Relaxed surfaces of Pt3Te8 (R-3)

Miller indices refer to the conventional cell with roughly a = 9.5 Å, c = 10.9 Å. A slab's termination, or an adsorbate's site, needn't be the most stable one. Unless it was free, the lattice is the bulk crystal's, which may come from another functional.

A (10-10) slab with CO added as an adsorbate (1 C, 1 O, 24 Pt and 64 Te atoms), relaxed in RPBE with the first 46 atoms held:
90
Lattice="9.6158 0 0 0 22.4109 0 0 0 25.3634" pbc="T T F"
Te 3.709 10.371 6.51
Te 5.23 15.195 6.511
Te 3.421 22.076 6.511
Te 5.821 8.424 6.571
Te 2.249 13.542 6.722
Te 6.343 18.751 6.731
Te 7.329 0.337 7.096
Te 2.515 2.354 7.052
Pt 4.723 12.668 7.203
Te 0.066 20.004 7.218
Te 9.565 8.871 7.278
Te 7.211 11.817 7.278
Te 0.247 17.102 7.332
Pt 5.043 1.629 7.37
Te 0.27 6.086 7.377
Te 3.218 7.038 7.371
Pt 2.798 16.051 7.367
Te 6.37 3.941 7.474
Pt 7.176 16.392 7.827
Te 3.794 18.357 8.118
Pt 2.383 9.327 8.634
Pt 2.363 20.662 8.613
Pt 7.229 9.422 8.665
Pt 7.315 20.516 8.65
Te 8.31 14.371 9.193
Te 8.38 3.181 9.329
Te 1.248 11.767 9.328
Te 1.188 0.625 9.356
Te 4.808 1.623 10.044
Pt 0 5.603 10.044
Te 7.239 6.951 10.029
Te 4.808 9.583 10.044
Te 4.808 12.828 10.044
Pt 0 16.808 10.044
Te 7.239 18.157 10.029
Te 4.808 20.788 10.044
Te 2.377 4.254 10.059
Te 2.377 15.459 10.059
Te 1.202 7.989 10.707
Te 8.387 10.687 10.722
Te 1.202 19.195 10.707
Te 8.387 21.892 10.722
Pt 2.404 1.868 11.432
Pt 7.212 1.868 11.432
Pt 2.404 13.073 11.432
Pt 7.212 13.073 11.432
Te 6.025 4.284 11.959
Te 3.602 6.861 11.97
Te 5.958 15.488 11.97
Te 3.501 17.989 12.06
Te 2.332 21.752 12.609
Te 0.026 5.192 12.733
Te 7.236 7.973 12.739
Te 9.555 13.508 12.713
Te 9.507 16.417 12.748
Pt 4.701 20.462 12.688
Te 9.591 2.249 12.8
Pt 4.839 9.295 12.75
Te 2.48 10.665 12.847
Te 7.15 19.253 12.918
Te 3.583 3.132 13.531
Te 6.083 11.708 13.512
Te 3.566 14.334 13.523
Te 5.991 0.493 13.648
Pt 7.215 5.525 14.064
Pt 2.435 5.6 14.13
Pt 7.074 16.721 14.092
Pt 2.326 16.728 14.18
Te 0.812 18.979 14.865
Te 1.617 7.937 15.324
Te 8.152 10.994 15.298
Te 4.321 20.244 15.311
Pt 1.862 21.393 15.276
Te 4.561 8.802 15.409
Te 7.182 3.183 15.514
Te 4.892 6.022 15.468
Pt 9.393 13.355 15.464
Te 4.72 17.224 15.502
Pt 0.075 2.388 15.664
Te 2.314 12.62 15.804
Pt 6.758 21.409 15.773
Te 7.137 14.637 15.896
Te 2.561 1.451 15.992
Te 8.603 6.585 16.152
Te 1.113 4.671 16.309
Te 1.264 15.377 16.317
Te 8.3 17.264 16.449
Te 9.224 22.33 16.482
C 6.794 20.652 17.489
O 6.722 20.298 18.589

A (10-10) slab with CO added as an adsorbate (1 C, 1 O, 24 Pt and 64 Te atoms), relaxed in RPBE with the first 46 atoms held:
90
Lattice="9.6158 0 0 0 22.4109 0 0 0 25.3634" pbc="T T F"
Te 3.709 10.371 6.51
Te 5.23 15.195 6.511
Te 3.421 22.076 6.511
Te 5.821 8.424 6.571
Te 2.249 13.542 6.722
Te 6.343 18.751 6.731
Te 7.329 0.337 7.096
Te 2.515 2.354 7.052
Pt 4.723 12.668 7.203
Te 0.066 20.004 7.218
Te 9.565 8.871 7.278
Te 7.211 11.817 7.278
Te 0.247 17.102 7.332
Pt 5.043 1.629 7.37
Te 0.27 6.086 7.377
Te 3.218 7.038 7.371
Pt 2.798 16.051 7.367
Te 6.37 3.941 7.474
Pt 7.176 16.392 7.827
Te 3.794 18.357 8.118
Pt 2.383 9.327 8.634
Pt 2.363 20.662 8.613
Pt 7.229 9.422 8.665
Pt 7.315 20.516 8.65
Te 8.31 14.371 9.193
Te 8.38 3.181 9.329
Te 1.248 11.767 9.328
Te 1.188 0.625 9.356
Te 4.808 1.623 10.044
Pt 0 5.603 10.044
Te 7.239 6.951 10.029
Te 4.808 9.583 10.044
Te 4.808 12.828 10.044
Pt 0 16.808 10.044
Te 7.239 18.157 10.029
Te 4.808 20.788 10.044
Te 2.377 4.254 10.059
Te 2.377 15.459 10.059
Te 1.202 7.989 10.707
Te 8.387 10.687 10.722
Te 1.202 19.195 10.707
Te 8.387 21.892 10.722
Pt 2.404 1.868 11.432
Pt 7.212 1.868 11.432
Pt 2.404 13.073 11.432
Pt 7.212 13.073 11.432
Te 6.005 4.285 11.94
Te 3.584 6.839 11.982
Te 6.015 15.511 12.014
Te 3.489 17.959 12.071
Te 0.042 5.15 12.738
Te 9.56 13.481 12.706
Pt 4.787 20.464 12.701
Te 2.448 21.757 12.697
Te 0.001 2.205 12.801
Te 7.236 7.952 12.759
Pt 4.846 9.281 12.761
Te 9.496 16.398 12.764
Te 7.193 19.283 12.797
Te 2.507 10.684 12.928
Te 3.646 3.069 13.511
Te 6.062 11.754 13.535
Te 3.602 14.302 13.507
Te 6.108 0.684 13.601
Pt 7.221 5.438 14.07
Pt 2.427 5.538 14.123
Pt 7.085 16.835 14.135
Pt 2.339 16.651 14.209
Te 0.92 18.982 14.667
Te 8.124 10.965 15.295
Te 4.534 20.112 15.349
Te 4.875 5.95 15.448
Te 1.627 7.859 15.406
Te 4.542 8.739 15.41
Pt 9.404 13.301 15.404
Te 7.2 3.019 15.467
Pt 1.995 21.228 15.453
Te 7.072 14.534 15.634
Te 4.715 17.205 15.558
Pt 0.084 2.176 15.672
Te 2.308 12.576 15.711
Te 2.608 1.343 16.011
Te 8.609 6.415 16.191
Te 8.114 18.366 16.202
Te 1.114 4.504 16.275
Te 1.339 15.273 16.355
Pt 7.058 20.795 16.406
Te 9.451 22.115 16.781
C 6.273 22.109 17.502
O 5.817 0.363 18.333

A (10-10) slab (24 Pt and 64 Te atoms), relaxed in RPBE with the first 46 atoms held:
88
Lattice="9.6158 0 0 0 22.4109 0 0 0 25.3634" pbc="T T F"
Te 3.709 10.371 6.51
Te 5.23 15.195 6.511
Te 3.421 22.076 6.511
Te 5.821 8.424 6.571
Te 2.249 13.542 6.722
Te 6.343 18.751 6.731
Te 7.329 0.337 7.096
Te 2.515 2.354 7.052
Pt 4.723 12.668 7.203
Te 0.066 20.004 7.218
Te 9.565 8.871 7.278
Te 7.211 11.817 7.278
Te 0.247 17.102 7.332
Pt 5.043 1.629 7.37
Te 0.27 6.086 7.377
Te 3.218 7.038 7.371
Pt 2.798 16.051 7.367
Te 6.37 3.941 7.474
Pt 7.176 16.392 7.827
Te 3.794 18.357 8.118
Pt 2.383 9.327 8.634
Pt 2.363 20.662 8.613
Pt 7.229 9.422 8.665
Pt 7.315 20.516 8.65
Te 8.31 14.371 9.193
Te 8.38 3.181 9.329
Te 1.248 11.767 9.328
Te 1.188 0.625 9.356
Te 4.808 1.623 10.044
Pt 0 5.603 10.044
Te 7.239 6.951 10.029
Te 4.808 9.583 10.044
Te 4.808 12.828 10.044
Pt 0 16.808 10.044
Te 7.239 18.157 10.029
Te 4.808 20.788 10.044
Te 2.377 4.254 10.059
Te 2.377 15.459 10.059
Te 1.202 7.989 10.707
Te 8.387 10.687 10.722
Te 1.202 19.195 10.707
Te 8.387 21.892 10.722
Pt 2.404 1.868 11.432
Pt 7.212 1.868 11.432
Pt 2.404 13.073 11.432
Pt 7.212 13.073 11.432
Te 5.994 4.341 11.914
Te 3.581 6.861 12.017
Te 5.976 15.488 12.032
Te 3.469 17.933 12.11
Te 9.615 2.272 12.745
Te 0.006 5.229 12.729
Te 9.549 13.552 12.704
Pt 4.798 20.293 12.72
Te 2.5 21.713 12.661
Te 7.224 7.963 12.765
Pt 4.816 9.291 12.767
Te 2.446 10.654 12.837
Te 9.53 16.47 12.81
Te 7.273 19.12 13.034
Te 3.53 3.162 13.513
Te 6.08 11.681 13.493
Te 3.588 14.3 13.501
Te 6.03 1.086 13.716
Pt 7.186 5.485 14.065
Pt 2.386 5.589 14.149
Pt 2.334 16.626 14.236
Pt 7.064 16.638 14.203
Pt 6.961 21.258 14.54
Te 8.14 10.874 15.232
Pt 1.976 21.19 15.291
Te 1.613 7.905 15.423
Te 4.496 8.797 15.434
Pt 9.395 13.223 15.419
Te 4.572 20.226 15.394
Pt 0.024 2.216 15.539
Te 7.176 3.144 15.531
Te 4.854 6.019 15.474
Te 4.682 17.268 15.58
Te 2.298 12.404 15.674
Te 1.405 18.675 15.857
Te 9.052 22.02 15.93
Te 2.476 1.303 15.977
Te 7.163 14.514 15.959
Te 8.571 6.448 16.216
Te 1.068 4.511 16.283
Te 1.311 15.162 16.345
Te 8.257 17.12 16.573

A (10-10) slab (24 Pt and 64 Te atoms), relaxed in r2SCAN+rVV10 with the first 32 atoms held:
88
Lattice="9.3808 0 0 0 21.7281 0 0 0 25.092" pbc="T T F"
Te 4.69 1.501 11.192
Te 2.396 4.247 11.226
Pt 0 5.432 11.192
Te 6.984 6.617 11.158
Te 4.69 9.363 11.192
Te 4.69 12.365 11.192
Te 2.396 15.111 11.226
Pt 0 16.296 11.192
Te 6.984 17.481 11.158
Te 4.69 20.227 11.192
Te 1.118 7.869 11.896
Te 8.204 10.238 11.93
Te 1.118 18.733 11.896
Te 8.204 21.102 11.93
Pt 2.345 1.811 12.546
Pt 7.036 1.811 12.546
Pt 2.345 12.675 12.546
Pt 7.036 12.675 12.546
Te 5.867 4.247 13.162
Te 3.573 6.617 13.196
Te 5.867 15.111 13.162
Te 3.573 17.481 13.196
Te 0 2.12 13.9
Te 0 5.123 13.9
Te 7.087 7.869 13.934
Pt 4.69 9.053 13.9
Te 2.294 10.238 13.866
Te 0 12.984 13.9
Te 0 15.987 13.9
Te 7.087 18.733 13.934
Pt 4.69 19.917 13.9
Te 2.294 21.102 13.866
Te 5.07 14.708 7.641
Te 3.629 9.964 7.667
Te 3.307 21.446 7.695
Te 5.73 8.05 7.808
Te 2.123 13.069 7.941
Te 6.18 18.232 7.876
Te 2.362 2.429 8.298
Te 7.128 0.424 8.366
Pt 4.592 12.236 8.362
Te 0.029 19.442 8.404
Te 9.344 8.601 8.463
Te 7.071 11.467 8.457
Pt 2.695 15.547 8.534
Te 0.211 16.584 8.524
Pt 4.837 1.675 8.586
Te 0.249 5.847 8.573
Te 6.107 3.988 8.748
Te 3.189 6.694 8.677
Pt 6.971 15.876 8.953
Te 3.68 17.823 9.226
Pt 2.332 9.04 9.807
Pt 7.097 19.877 9.838
Pt 2.29 20.072 9.799
Pt 7.057 9.103 9.856
Te 8.106 13.877 10.308
Te 8.167 3.032 10.438
Te 1.196 11.459 10.432
Te 1.114 0.667 10.495
Te 3.576 13.819 14.597
Te 3.495 3.026 14.66
Te 5.904 11.453 14.654
Te 5.965 0.608 14.784
Pt 7.015 5.382 15.236
Pt 2.359 5.445 15.285
Pt 2.401 16.141 15.293
Pt 6.974 16.336 15.254
Te 1.011 18.391 15.866
Pt 7.1 20.337 16.139
Te 7.964 10.497 16.344
Te 1.502 7.791 16.415
Te 4.442 8.638 16.519
Pt 9.234 12.81 16.506
Te 7 3.018 16.635
Te 4.728 5.885 16.629
Te 4.48 19.63 16.568
Pt 1.995 20.667 16.558
Pt 0.099 2.25 16.73
Te 6.943 14.061 16.726
Te 4.661 16.772 16.688
Te 2.328 12.056 16.793
Te 2.567 1.416 17.151
Te 7.891 17.982 17.216
Te 8.341 6.435 17.284
Te 1.061 4.521 17.425
Te 1.384 14.768 17.397
Te 9.001 21.505 17.451

A (10-10) slab (12 Pt and 32 Te atoms), relaxed in r2SCAN+rVV10 with the first 18 atoms held:
44
Lattice="9.3808 0 0 0 10.8641 0 0 0 24.4762" pbc="T T F"
Te 1.176 0.626 10.454
Te 8.263 2.995 10.488
Te 4.69 1.501 11.192
Te 2.396 4.247 11.226
Pt 0 5.432 11.192
Te 6.984 6.617 11.158
Te 4.69 9.363 11.192
Te 1.118 7.869 11.896
Te 8.204 10.238 11.93
Pt 2.345 1.811 12.546
Pt 7.036 1.811 12.546
Te 5.867 4.247 13.162
Te 3.573 6.617 13.196
Te 0 2.12 13.9
Te 0 5.123 13.9
Te 7.087 7.869 13.934
Pt 4.69 9.053 13.9
Te 2.294 10.238 13.866
Te 6.342 8.737 7.265
Te 3.52 10.185 7.624
Te 2.201 2.203 7.957
Te 3.422 7.024 8.168
Te 7.111 0.552 8.342
Te 0.132 8.514 8.434
Pt 4.673 1.464 8.452
Te 9.375 5.677 8.54
Pt 2.521 4.705 8.669
Pt 5.974 6.614 8.683
Te 5.153 4.118 8.987
Pt 2.408 9.042 9.818
Pt 7.128 9.08 9.845
Te 5.927 0.599 14.702
Te 3.509 2.965 14.659
Pt 7.018 5.405 15.232
Pt 2.371 5.337 15.283
Te 8.114 10.5 16.221
Te 1.355 7.589 16.439
Pt 9.252 2.025 16.53
Te 4.474 8.651 16.512
Te 6.891 3.089 16.649
Te 4.722 5.921 16.623
Te 2.387 1.363 16.925
Te 1.202 4.106 17.391
Te 8.392 6.266 17.359

A (11-20) slab (18 Pt and 48 Te atoms), relaxed in r2SCAN+rVV10:
66
Lattice="6.5151 0 0 -0.953 18.0624 0 0 0 28.3311" pbc="T T F"
Te 0.957 1.082 7.193
Te 4.631 16.953 7.198
Pt 2.237 17.902 7.68
Te 5.665 4.564 8.094
Te 5.171 13.389 8.126
Te 1.409 15.442 8.128
Te 1.644 6.289 8.219
Te 3.604 10.114 8.987
Pt 0.076 2.395 9.431
Te 2.515 3.599 9.408
Te 1.834 12.276 9.405
Pt 5.606 15.743 9.437
Te 4.177 1.206 9.63
Pt 6.025 6.699 9.628
Pt 5.918 11.277 9.579
Te 3.627 6.986 10.533
Te 0.369 9.044 10.533
Te 3.193 15.737 10.529
Te 0.94 0.071 10.6
Te 5.466 3.304 11.776
Pt 3.044 4.597 11.822
Te 4.969 12.312 11.846
Pt 2.523 13.467 11.782
Te 0.085 14.761 11.767
Te 0.59 5.731 11.92
Te 4.717 18.01 12.919
Te 2.279 2.196 12.971
Te 5.165 8.932 12.954
Te 1.803 11.159 12.97
Te 3.235 14.583 14.128
Pt 5.671 15.805 14.118
Te 1.595 17.017 14.128
Pt -0.119 2.258 14.166
Te 3.729 5.561 14.203
Pt -0.348 6.773 14.214
Te 2.089 7.995 14.204
Pt -0.596 11.289 14.166
Te 3.998 2.319 15.36
Te 0.607 4.568 15.412
Te 3.521 11.419 15.361
Te 0.159 13.646 15.377
Te 4.734 16.847 16.411
Pt 2.801 9.111 16.549
Te 0.355 10.266 16.485
Pt 2.279 17.981 16.509
Te 0.811 1.211 16.555
Te 5.239 7.817 16.565
Te 5.337 4.444 17.731
Te 2.131 6.841 17.802
Te 4.955 13.534 17.798
Te 1.697 15.592 17.798
Te 2.099 3.31 18.702
Pt -0.701 15.879 18.704
Pt -0.594 11.301 18.752
Te 3.762 0.916 18.923
Pt 6.201 2.121 18.9
Pt -0.282 6.835 18.894
Te 3.49 10.302 18.926
Te 1.72 12.464 19.344
Te 3.68 16.289 20.112
Te 3.915 7.136 20.203
Te 0.153 9.189 20.205
Te -0.341 18.014 20.237
Pt 3.087 4.676 20.651
Te 5.32 3.433 21.138
Te 0.692 5.625 21.133

A (10-11) slab (12 Pt and 32 Te atoms), relaxed in r2SCAN+rVV10:
44
Lattice="9.0438 0 0 0 9.3808 0 0 0 27.2722" pbc="T T F"
Te 1.272 1.319 7.933
Te 5.372 6.818 7.949
Te 2.316 8.078 8.002
Te 7.168 3.541 8.147
Pt 4.706 4.32 8.417
Te 8.31 6.088 8.925
Te 4.279 1.788 9.144
Te 2.262 4.718 9.149
Te 7.484 0.024 9.561
Pt 1.904 2.325 10.399
Pt 1.938 7.105 10.42
Pt 6.599 2.375 10.516
Pt 6.374 7.118 10.477
Te 5.283 4.726 11.187
Te 0.8 9.353 11.25
Te 8.837 3.474 11.49
Te 4.284 8.325 11.468
Te 1.665 5.875 12.729
Te 6.096 1.08 12.776
Te 3.087 2.346 12.889
Te 7.604 6.962 12.882
Pt 4.051 4.728 13.631
Pt 8.485 9.343 13.641
Te 0.405 2.345 14.383
Te 4.932 7.109 14.39
Te 6.44 3.611 14.496
Te 1.827 8.196 14.543
Te 3.699 1.216 15.782
Te 8.251 5.746 15.804
Te 2.692 4.718 16.022
Te 7.253 9.345 16.085
Pt 5.937 2.315 16.756
Pt 6.162 6.953 16.795
Pt 1.588 2.365 16.873
Pt 1.554 6.966 16.852
Te 5.051 4.666 17.711
Te 8.256 2.903 18.128
Te 1.23 9.353 18.124
Te 4.226 7.983 18.348
Pt 7.83 0.37 18.856
Te 5.367 1.15 19.125
Te 2.22 3.371 19.34
Te 1.176 5.993 19.27
Te 7.164 7.253 19.323

A (02-21) slab (9 Pt and 24 Te atoms), relaxed in r2SCAN+rVV10:
33
Lattice="9.0438 0 0 -4.1786 8.0205 0 0 0 26.6187" pbc="T T F"
Te -0.128 6.848 7.307
Te -0.043 4.161 8.066
Te 5.819 2.022 8.181
Te 2.559 6.654 9.07
Pt 4.503 0.061 9.639
Pt 2.164 4.118 9.623
Pt 6.831 4.067 9.625
Te 2.117 1.476 9.797
Te 4.529 4.053 10.879
Te -1.291 6.209 10.893
Te 7.907 1.94 11.01
Te 4.275 6.936 11.547
Te 5.317 0.943 11.994
Te 1.025 4.834 11.969
Te 2.141 1.404 12.736
Pt -0.172 2.847 13.309
Pt -2.261 6.857 13.309
Pt 2.261 6.857 13.309
Te 6.56 4.29 13.882
Te 7.675 0.86 14.65
Te 3.383 4.752 14.624
Te 0.246 6.779 15.072
Te 0.793 3.754 15.609
Te 4.172 1.642 15.739
Te -3.231 7.506 15.726
Te 6.583 4.218 16.822
Pt 1.87 1.627 16.994
Pt 6.537 1.576 16.996
Pt 4.198 5.633 16.98
Te 1.963 7.061 17.549
Te 2.882 3.672 18.438
Te -0.301 1.533 18.552
Te 4.65 6.867 19.312

A (2-1-13) slab (12 Pt and 32 Te atoms), relaxed in r2SCAN+rVV10 with the first 20 atoms held:
44
Lattice="6.5151 0 0 -0.2382 14.7779 0 0 0 25.7257" pbc="T T F"
Te 1.774 6.803 10.903
Te 0.358 3.141 11.185
Te 1.856 10.592 11.211
Te 0.247 14.225 11.175
Pt 5.92 5.683 11.43
Te 3.468 0.773 11.648
Te 4.966 8.224 11.674
Te 4.839 11.918 11.684
Te 3.55 4.562 11.956
Pt 5.92 1.216 12.863
Pt 2.543 8.605 12.863
Te 1.536 12.649 13.769
Te 0.247 5.293 14.041
Te 1.856 1.66 14.077
Te 0.12 8.987 14.051
Pt 5.681 11.528 14.296
Te 3.23 6.619 14.515
Te 4.728 14.07 14.541
Te 4.839 2.986 14.551
Te 3.312 10.408 14.823
Te 0.163 12.648 7.253
Te 4.769 10.559 7.882
Te 1.936 1.202 7.981
Pt 2.444 11.675 8.048
Te 2.718 4.986 8.413
Pt 6.162 0.008 8.578
Te 1.478 9.246 8.564
Te 5.332 2.468 8.836
Te 5.213 6.124 8.827
Te 3.469 13.883 8.815
Pt 2.882 2.831 9.989
Pt 6.026 10.176 10.146
Pt 5.618 7.031 15.653
Pt 2.276 14.461 15.7
Pt 6.007 2.824 17.048
Te 1.845 4.028 17.035
Te 6.098 11.489 16.972
Te 4.197 8.756 17.1
Pt 4.816 13.772 17.213
Te 0.641 0.497 17.481
Te 1.016 6.705 17.524
Te 2.521 12.413 17.458
Te 4.99 5.194 17.642
Te 3.896 1.34 17.749
